Relaxed surfaces of LaNaTi2O6 (Cmmm)

Miller indices refer to the conventional cell with roughly a = 7.7 Å, b = 7.7 Å, c = 7.8 Å. A slab's termination, or an adsorbate's site, needn't be the most stable one. Unless it was free, the lattice is the bulk crystal's, which may come from another functional.

A (201) slab (6 La, 6 Na, 36 O and 12 Ti atoms), relaxed in r2SCAN with the first 22 atoms held:
60
Lattice="7.763 0 0 3.8815 8.6652 0 0 0 25.969" pbc="T T F"
Na 1.958 3.481 11.263
Na 5.805 3.481 11.263
O 3.882 7.673 11.548
O 3.882 5 12.014
O 1.941 0.789 12.074
O 5.822 0.789 12.074
Ti 3.882 0.982 12.167
Ti 7.763 0.98 12.171
O 7.763 5.567 12.294
O 7.763 2.778 12.685
La 5.802 6.963 12.984
La 9.724 6.963 12.984
O 3.882 2.482 13.284
O 7.763 8.359 13.675
Ti 3.882 4.28 13.798
Ti 7.763 4.278 13.802
O 5.822 4.471 13.895
O 9.704 4.471 13.895
O 7.763 0.26 13.955
O 3.882 6.252 14.421
Na 1.923 1.779 14.706
Na 5.84 1.779 14.706
O 1.414 2.671 8.033
Na 9.521 5.078 8.028
O 3.619 0.923 8.217
O 5.851 2.424 8.429
O 7.966 6.76 8.671
Ti 4.029 2.574 8.793
Ti 7.674 2.701 8.915
O 3.771 7.283 8.866
O 3.65 4.43 9.115
La 5.797 8.486 9.437
La 9.572 8.487 9.462
O 7.772 4.169 9.919
O 7.803 1.323 10.113
Ti 3.82 5.959 10.233
Ti 7.707 6.031 10.296
O 5.795 6.175 10.39
O 3.945 2.107 10.536
O 9.701 6.181 10.533
O 7.717 8.004 10.956
O 7.809 5.922 15.012
O 7.699 3.153 15.433
O 5.825 7.744 15.436
O 9.731 7.751 15.579
Ti 7.819 7.894 15.673
Ti 3.943 7.966 15.736
O 3.842 3.937 15.856
O 3.872 1.091 16.05
La 5.954 5.438 16.507
La 9.729 5.439 16.532
O 7.995 0.831 16.854
Ti 3.971 2.56 17.054
O 3.992 6.643 17.103
Ti 7.616 2.686 17.176
O 7.56 7.165 17.298
O 5.794 2.836 17.54
O 8.025 4.338 17.752
Na 2.124 0.182 17.941
O 2.467 2.589 17.936

A (201) slab (6 La, 6 Na, 36 O and 12 Ti atoms), relaxed in r2SCAN with the first 23 atoms held:
60
Lattice="7.763 0 0 3.8815 8.6652 0 0 0 25.6843" pbc="T T F"
O 7.763 7.955 10.978
Na 1.958 3.481 11.263
Na 5.805 3.481 11.263
O 3.882 7.673 11.548
O 3.882 5 12.014
O 1.941 0.789 12.074
O 5.822 0.789 12.074
Ti 3.882 0.982 12.167
Ti 7.763 0.98 12.171
O 7.763 5.567 12.294
O 7.763 2.778 12.685
La 5.802 6.963 12.984
La 9.724 6.963 12.984
O 3.882 2.482 13.284
O 7.763 8.359 13.675
Ti 3.882 4.28 13.798
Ti 7.763 4.278 13.802
O 5.822 4.471 13.895
O 9.704 4.471 13.895
O 7.763 0.26 13.955
O 3.882 6.252 14.421
Na 1.923 1.779 14.706
Na 5.84 1.779 14.706
O 3.882 0.842 8.183
Na 5.883 5.185 8.218
Na 9.643 5.185 8.218
O 1.791 2.629 8.329
O 5.972 2.629 8.329
O 7.763 6.642 8.633
Ti 3.882 2.563 8.753
O 3.882 7.333 8.842
Ti 7.763 2.684 8.9
O 3.882 4.502 9.065
La 5.874 8.515 9.477
La 9.652 8.515 9.477
O 7.763 4.155 9.865
O 7.763 1.315 10.062
Ti 3.882 5.988 10.366
Ti 7.763 6.058 10.392
O 5.813 6.153 10.405
O 9.713 6.153 10.405
O 3.882 2.099 10.466
O 7.763 5.905 14.93
O 7.763 3.179 15.403
O 5.816 7.706 15.455
O 9.71 7.706 15.455
Ti 7.763 7.894 15.73
O 3.882 3.918 15.753
Ti 3.882 7.932 15.833
O 3.882 1.117 15.992
La 5.91 5.404 16.576
La 9.616 5.404 16.576
O 7.763 0.811 16.799
Ti 3.882 2.567 16.987
O 3.882 6.575 17.1
Ti 7.763 2.695 17.16
O 7.763 7.049 17.251
O 2.082 2.833 17.437
O 5.681 2.833 17.437
O 7.763 4.401 17.77

A (101) slab (8 La, 8 Na, 48 O and 16 Ti atoms), relaxed in r2SCAN:
80
Lattice="7.763 0 0 0 10.9245 0 0 0 26.2153" pbc="T T F"
O 3.882 1.687 8.034
O 0 3.754 8.05
O 3.882 7.126 8.048
O 0 9.267 7.963
Na 1.9 8.115 8.647
Na 5.863 8.115 8.647
O 1.958 5.314 8.936
O 5.805 5.314 8.936
O 1.927 0.102 9.003
O 5.836 0.102 9.003
La 1.924 2.764 9.041
La 5.839 2.764 9.041
Ti 0 10.582 9.027
Ti 3.882 0.182 9.064
Ti 0 5.276 9.145
Ti 3.882 5.787 9.092
O 0 7.074 10.019
O 0 1.66 10.079
O 3.882 3.741 10.092
O 3.882 9.348 10.091
O 3.882 1.061 10.659
O 0 4.334 10.667
O 0 9.818 10.708
O 3.882 6.555 10.751
Ti 3.882 8.228 11.545
O 1.949 2.636 11.648
O 5.814 2.636 11.648
Ti 0 7.994 11.579
Na 1.954 5.49 11.721
Na 5.809 5.49 11.721
Ti 0 2.704 11.815
Ti 3.882 2.904 11.818
O 1.929 8.281 11.825
O 5.834 8.281 11.825
La 1.946 10.907 11.826
La 5.817 10.907 11.826
O 0 1.102 12.795
O 3.882 4.395 12.848
O 3.882 9.782 12.836
O 0 6.638 12.895
O 3.882 1.586 13.32
O 0 3.829 13.367
O 3.882 7.121 13.42
O 0 9.366 13.38
Ti 0 5.32 14.397
Ti 3.882 5.52 14.4
La 1.936 8.242 14.389
La 5.827 8.242 14.389
O 1.953 10.867 14.39
O 5.81 10.867 14.39
Na 1.928 2.734 14.494
Na 5.835 2.734 14.494
Ti 3.882 0.23 14.636
O 1.933 5.588 14.568
O 5.83 5.588 14.568
Ti 0 10.92 14.67
O 0 1.669 15.465
O 3.882 3.89 15.548
O 3.882 9.33 15.507
O 0 7.163 15.556
O 0 4.483 16.123
O 3.882 6.564 16.136
O 0 9.8 16.124
O 3.882 1.15 16.196
Ti 0 2.437 17.123
Ti 3.882 2.948 17.07
La 1.957 5.46 17.174
La 5.806 5.46 17.174
Ti 0 8.042 17.151
O 1.954 8.122 17.213
O 5.809 8.122 17.213
Ti 3.882 8.566 17.188
O 1.924 2.91 17.279
O 5.839 2.91 17.279
Na 1.982 0.108 17.569
Na 5.781 0.108 17.569
O 0 1.097 18.167
O 3.882 4.47 18.166
O 0 6.537 18.181
O 3.882 9.881 18.252

A (010) slab (6 La, 6 Na, 36 O and 12 Ti atoms), relaxed in r2SCAN with the first 20 atoms held:
60
Lattice="7.6819 0 0 0 7.7675 0 0 0 25.3637" pbc="T T F"
La 0 0 11.741
La 3.841 0 11.702
O 1.92 1.83 11.721
O 5.761 1.83 11.721
Na 0 3.884 11.739
Na 3.841 3.884 11.704
O 1.92 5.938 11.721
O 5.761 5.938 11.721
O 1.603 0 13.662
O 6.079 0 13.662
O 3.841 1.557 13.662
Ti 1.918 2.044 13.662
Ti 5.764 2.044 13.662
O 0 2.19 13.662
O 2.255 3.884 13.662
O 5.427 3.884 13.662
O 0 5.578 13.662
Ti 1.918 5.723 13.662
Ti 5.764 5.723 13.662
O 3.841 6.21 13.662
O 1.895 1.636 7.833
O 5.787 1.636 7.833
O 1.895 6.132 7.833
O 5.787 6.132 7.833
La 0 0 7.96
La 3.841 0 8.034
Na 0 3.884 8.007
Na 3.841 3.884 8.123
Ti 1.921 2.02 9.717
Ti 5.761 2.02 9.717
O 3.841 2.138 9.712
O 1.641 3.884 9.658
O 6.041 3.884 9.658
O 3.841 5.629 9.712
Ti 1.921 5.747 9.717
Ti 5.761 5.747 9.717
O 0 1.559 9.774
O 0 6.208 9.774
O 2.237 0 9.851
O 5.445 0 9.851
O 1.945 1.936 15.623
O 5.737 1.936 15.623
O 1.945 5.831 15.623
O 5.737 5.831 15.623
Na 0 3.884 15.71
Na 3.841 3.884 15.673
La 0 0 15.781
La 3.841 0 15.782
O 1.942 0 17.403
O 5.74 0 17.403
Ti 1.926 2.028 17.446
Ti 5.756 2.028 17.446
Ti 1.926 5.739 17.446
Ti 5.756 5.739 17.446
O 0 1.852 17.54
O 0 5.915 17.54
O 3.841 1.895 17.591
O 3.841 5.873 17.591
O 1.894 3.884 17.68
O 5.788 3.884 17.68

A (001) slab (4 La, 4 Na, 24 O and 8 Ti atoms), relaxed in r2SCAN:
40
Lattice="5.4607 0 0 -0.0574 5.4604 0 0 0 31.1749" pbc="T T F"
O 1.302 0.924 7.73
Na 1.343 4.085 7.953
Ti 1.343 1.32 9.359
O 2.711 2.798 9.445
O 0.016 2.839 9.551
Ti 4.045 4.009 9.85
O 5.431 0.016 10.038
O 2.674 5.438 9.977
La 4.036 1.3 11.641
La 1.291 4.103 11.65
O 1.457 1.694 11.742
O 4.016 3.744 11.652
O 5.419 0.043 13.25
O 2.658 5.37 13.316
Ti 1.343 1.421 13.647
O 0.091 2.826 13.752
O 2.841 2.64 13.862
Ti 4.042 4.122 13.853
O 1.299 0.982 15.565
Na 4.08 1.412 15.602
Na 1.324 4.048 15.573
O 4.104 4.478 15.61
Ti 1.362 1.339 17.322
O 2.563 2.82 17.313
O 5.313 2.634 17.423
Ti 4.061 4.04 17.528
O 2.745 0.091 17.859
O -0.016 5.418 17.925
O 3.947 3.766 19.433
La 4.112 1.358 19.525
O 1.387 1.716 19.523
La 1.367 4.161 19.534
O -0.028 5.445 21.137
O 2.729 0.023 21.198
Ti 1.358 1.451 21.325
O 5.387 2.621 21.624
O 2.692 2.662 21.73
Ti 4.06 4.14 21.816
Na 4.06 1.375 23.222
O 4.101 4.537 23.445

A (021) slab (6 La, 6 Na, 36 O and 12 Ti atoms), relaxed in r2SCAN with the first 24 atoms held:
60
Lattice="7.6819 0 0 -3.8409 8.6833 0 0 0 26.0564" pbc="T T F"
Na 0 2.599 11.308
Na 3.841 2.614 11.276
O -2.238 6.948 11.292
O 2.238 6.948 11.292
O 0 8.341 11.988
Ti 1.918 0.094 12.206
Ti 5.764 0.094 12.206
O -1.92 4.444 12.21
O 1.92 4.444 12.21
O 0 0.224 12.271
O 2.255 1.739 13.028
O 5.427 1.739 13.028
La 0 6.072 13.046
La 3.841 6.09 13.01
O 0 3.254 13.785
O -1.92 7.717 13.846
O 1.92 7.717 13.846
Ti 1.918 3.384 13.85
Ti 5.764 3.384 13.85
O 3.841 3.82 14.068
Na 0 0.879 14.749
Na 3.841 0.864 14.78
O -1.603 5.213 14.764
O 1.603 5.213 14.764
O 4.899 2.347 7.572
O 2.825 0.54 7.949
Na 3.952 4.353 7.929
O 0.029 1.158 8.269
Ti 1.754 1.646 8.737
Ti 6.032 1.943 8.746
O -2.002 6.229 8.817
O 1.968 6.314 8.8
O 1.966 3.449 9.258
La -0.036 7.69 9.463
La 3.822 7.611 9.588
O -1.462 3.43 9.741
O 5.583 0.678 10.111
Ti 1.927 5.106 10.211
O 3.856 5.014 10.336
Ti -1.896 5.154 10.321
O 1.87 0.828 10.372
O 0.043 5.509 10.57
O 3.798 6.653 15.486
O 5.812 2.65 15.684
Ti -1.945 7.008 15.736
O -0.015 7.148 15.72
Ti 1.914 7.055 15.845
O 2.099 2.8 15.946
O 1.462 0.048 16.315
La 0.019 4.55 16.468
La 3.877 4.471 16.593
O 5.716 0.029 16.799
O -1.839 5.933 17.24
Ti 1.65 1.535 17.31
Ti 5.928 1.832 17.32
O 1.873 5.847 17.257
O -0.029 2.32 17.787
O 4.857 2.938 18.107
Na -0.111 7.809 18.127
O 2.782 1.131 18.484

A (001) slab (8 La, 8 Na, 48 O and 16 Ti atoms), relaxed in r2SCAN with the first 32 atoms held:
80
Lattice="5.4607 0 0 0.1148 10.9207 0 0 0 31.1749" pbc="T T F"
O 0 0 13.261
O 0.057 5.46 13.261
O 2.73 0 13.533
O 0.029 2.73 13.533
O 2.788 5.46 13.533
O 0.086 8.191 13.533
Ti 4.108 1.367 13.748
Ti 1.41 4.093 13.748
Ti 4.165 6.827 13.748
Ti 1.467 9.554 13.748
O 2.759 2.73 13.893
O 2.816 8.191 13.893
O 4.345 1.127 15.587
Na 1.392 1.377 15.587
Na 4.126 4.083 15.587
O 1.173 4.333 15.587
O 4.403 6.588 15.587
Na 1.449 6.838 15.587
Na 4.184 9.543 15.587
O 1.23 9.794 15.587
O 2.759 2.73 17.281
O 2.816 8.191 17.281
Ti 4.108 1.367 17.427
Ti 1.41 4.093 17.427
Ti 4.165 6.827 17.427
Ti 1.467 9.554 17.427
O 2.73 0 17.642
O 0.029 2.73 17.642
O 2.788 5.46 17.642
O 0.086 8.191 17.642
O 0 0 17.914
O 0.057 5.46 17.914
O 4.352 1.46 7.752
Na 1.308 1.644 7.837
Na 4.21 3.816 7.837
O 1.166 4 7.752
Ti 4.125 1.34 9.443
Ti 1.393 4.12 9.443
O 2.816 8.191 9.413
O 2.759 2.73 9.643
O 2.829 5.482 9.772
O 2.804 10.9 9.772
O 0.029 2.73 9.936
Ti 4.11 6.893 9.859
O 0.086 8.191 9.865
Ti 1.523 9.488 9.859
O 5.473 5.491 10.005
O 0.16 10.89 10.005
La 1.408 1.49 11.615
La 4.11 3.971 11.615
O 3.894 1.49 11.75
O 1.624 3.97 11.75
La 1.408 6.68 11.682
O 3.916 7.089 11.661
O 1.716 9.293 11.661
La 4.225 9.701 11.682
O 3.951 6.951 19.425
O 1.682 9.431 19.425
La 1.351 1.22 19.493
O 3.859 1.628 19.514
O 1.659 3.832 19.514
La 4.167 4.24 19.493
La 1.465 6.95 19.56
La 4.168 9.431 19.56
O 5.416 0.03 21.17
O 0.102 5.43 21.17
O 0.086 8.191 21.239
Ti 4.052 1.433 21.316
O 0.029 2.73 21.31
Ti 1.466 4.028 21.316
O 2.772 0.021 21.403
O 2.746 5.439 21.403
O 2.816 8.191 21.532
Ti 4.182 6.801 21.732
Ti 1.451 9.58 21.732
O 2.759 2.73 21.762
Na 1.366 7.105 23.338
Na 4.267 9.276 23.338
O 4.409 6.92 23.423
O 1.224 9.461 23.423
